Relaxed point defects in ScSnS2Br (Pnma)

Each is one defect in a periodic cell, named by the atoms that it adds and removes. Nearby atoms may have rearranged, and its site needn't be the most stable one. Unless it was free, the lattice is the bulk crystal's, which may come from another functional.

One interstitial Sc atom (Br12S24Sc13Sn12, charge +2, atomic moments summing to 0.7 μB), loosely relaxed in r2SCAN+rVV10:
61
Lattice="9.3726 3.8 0 0 11.4001 0 0 0 14.1125" pbc="T T T"
Br 6.258 8.557 0.232
Br 6.246 4.705 0.28
Br 6.233 12.411 0.303
Sc 1.415 0.982 0.679
Sc 1.397 4.752 0.703
Sc 1.457 8.53 0.699
S 9.24 6.647 1.446
S 9.259 10.469 1.45
S 9.303 14.243 1.485
Sc 6.892 2.848 2.258
Sn 4.306 6.628 2.902
Sn 4.306 10.461 2.867
S 2.567 8.549 3.006
S 2.433 12.315 3.043
Sn 4.003 2.849 3.052
S 2.412 4.769 3.075
S 7.351 4.637 4.045
S 7.267 8.563 3.989
S 7.363 12.457 4.045
Sn 9.069 6.712 4.099
Sn 9.11 10.408 4.104
Sn 9.299 14.223 4.527
S 4.569 2.855 5.603
S 4.611 6.632 5.56
S 4.606 10.458 5.551
Sc 6.12 4.761 6.334
Sc 6.157 8.547 6.271
Sc 6.111 12.334 6.321
Br 1.575 0.946 6.818
Br 1.59 4.756 6.825
Br 1.599 8.538 6.812
Br 7.823 6.635 7.218
Br 7.805 10.468 7.218
Br 7.835 14.241 7.244
Sc 3.213 2.854 7.822
Sc 3.265 6.659 7.81
Sc 3.26 10.438 7.814
S 4.789 4.739 8.516
S 4.811 8.556 8.506
S 4.792 12.361 8.513
Sn 0.366 0.938 9.889
Sn 0.363 4.75 9.884
Sn 0.384 8.523 9.915
S 2.117 2.855 10.076
S 2.15 6.629 10.068
S 2.136 10.447 10.068
S 6.784 2.842 11.072
S 6.751 6.63 11.109
S 6.752 10.459 11.113
Sn 4.989 4.717 11.186
Sn 4.989 8.538 11.214
Sn 4.986 12.351 11.178
S 0.096 0.999 12.583
S 0.068 4.763 12.606
S 0.103 8.522 12.601
Sc 8.014 14.273 13.244
Sc 7.913 6.686 13.318
Sc 7.918 10.434 13.325
Br 3.095 2.868 13.904
Br 3.112 6.626 13.897
Br 3.093 10.475 13.887

Br in place of one S atom (Br13S23Sc12Sn12, charge +1), relaxed in r2SCAN+rVV10:
60
Lattice="9.3726 3.8 0 0 11.4001 0 0 0 14.1125" pbc="T T T"
Br 6.26 4.746 0.223
Br 6.265 8.556 0.23
Br 6.279 12.34 0.247
Sc 1.394 0.942 0.61
Sc 1.485 4.736 0.744
Sc 1.476 8.559 0.755
S 9.295 6.631 1.467
S 9.324 10.439 1.49
S 9.295 14.261 1.474
Sn 4.609 3.048 2.933
Sn 4.348 6.668 2.883
Sn 4.589 10.266 2.935
S 2.657 4.728 3.011
S 2.629 8.577 3.028
Br 2.578 12.362 3.088
S 7.106 4.728 3.986
S 7.139 8.601 3.991
S 7.237 12.348 4.027
Sn 8.858 6.669 4.128
Sn 8.997 10.452 4.169
Sn 8.941 14.279 4.17
S 4.587 2.838 5.582
S 4.574 6.659 5.587
S 4.579 10.456 5.579
Sc 6.086 4.759 6.337
Sc 6.099 8.552 6.338
Sc 6.133 12.343 6.33
Br 1.554 0.96 6.822
Br 1.549 4.742 6.818
Br 1.548 8.556 6.824
Br 7.787 6.654 7.249
Br 7.797 10.443 7.281
Br 7.789 14.263 7.263
Sc 3.215 2.86 7.821
Sc 3.204 6.65 7.808
Sc 3.209 10.453 7.817
S 4.756 4.757 8.538
S 4.751 8.556 8.532
S 4.764 12.353 8.522
Sn 0.368 0.939 9.886
Sn 0.368 4.735 9.946
Sn 0.359 8.534 9.949
S 2.129 2.835 10.089
S 2.123 6.644 10.09
S 2.12 10.45 10.085
S 6.822 2.839 11.086
S 6.809 6.641 11.089
S 6.842 10.44 11.089
Sn 5.051 4.728 11.232
Sn 5.06 8.547 11.223
Sn 5.07 12.325 11.22
S 0.064 0.951 12.604
S 0.112 4.747 12.649
S 0.113 8.554 12.652
Sc 7.918 6.669 13.351
Sc 7.951 10.452 13.359
Sc 7.919 14.228 13.356
Br 3.126 2.82 13.888
Br 3.126 6.653 13.887
Br 3.134 10.471 13.904

Sc in place of one Br atom (Br11S24Sc13Sn12, charge -4), loosely relaxed in r2SCAN+rVV10:
60
Lattice="9.3726 3.8 0 0 11.4001 0 0 0 14.1125" pbc="T T T"
Br 6.299 4.74 0.309
Br 6.297 8.55 0.275
Br 6.326 12.349 0.297
Sc 1.37 0.936 0.75
Sc 1.426 4.734 0.812
Sc 1.512 8.584 0.845
S 9.298 10.465 1.537
S 9.301 6.645 1.597
S 9.347 14.24 1.637
Sn 4.405 2.96 2.862
S 2.79 12.336 2.892
Sn 4.373 6.611 2.969
S 2.78 8.569 2.975
Sn 4.949 10.39 2.971
S 2.528 4.728 3.054
S 6.815 8.628 3.965
S 6.901 12.252 4.034
S 7.254 4.714 4.088
Sn 8.687 10.406 4.213
Sn 9.181 6.424 4.379
Sn 9.23 14.529 4.418
Sc 2.478 12.402 5.377
S 4.301 2.814 5.586
S 4.409 6.614 5.627
S 4.147 10.502 5.592
Sc 5.966 4.692 6.295
Sc 5.847 8.63 6.289
Sc 5.894 12.292 6.343
Br 1.498 4.775 6.971
Br 1.484 8.496 6.981
Br 7.652 6.747 7.081
Br 7.668 10.415 7.234
Br 7.636 14.179 7.217
Sc 3.189 6.65 7.904
Sc 3.302 2.901 8.003
Sc 3.283 10.413 8.009
Sn 0.814 0.967 8.312
S 4.847 4.804 8.593
S 4.795 8.501 8.631
S 4.829 12.353 8.677
Sn 0.286 4.67 9.949
S 1.966 2.737 10.045
Sn 0.282 8.61 9.964
S 1.926 10.598 10.028
S 2.028 6.643 10.148
S 6.852 2.85 11.204
Sn 5.069 4.722 11.233
S 6.837 6.642 11.187
S 6.838 10.437 11.176
Sn 5.057 8.529 11.271
Sn 5.054 12.359 11.276
S 0.105 0.954 12.706
S 0.124 4.726 12.683
S 0.147 8.557 12.696
Sc 8.019 6.603 13.447
Sc 8.008 10.455 13.408
Sc 8.041 14.29 13.466
Br 3.127 2.857 13.926
Br 3.113 6.623 13.911
Br 3.107 10.47 13.861
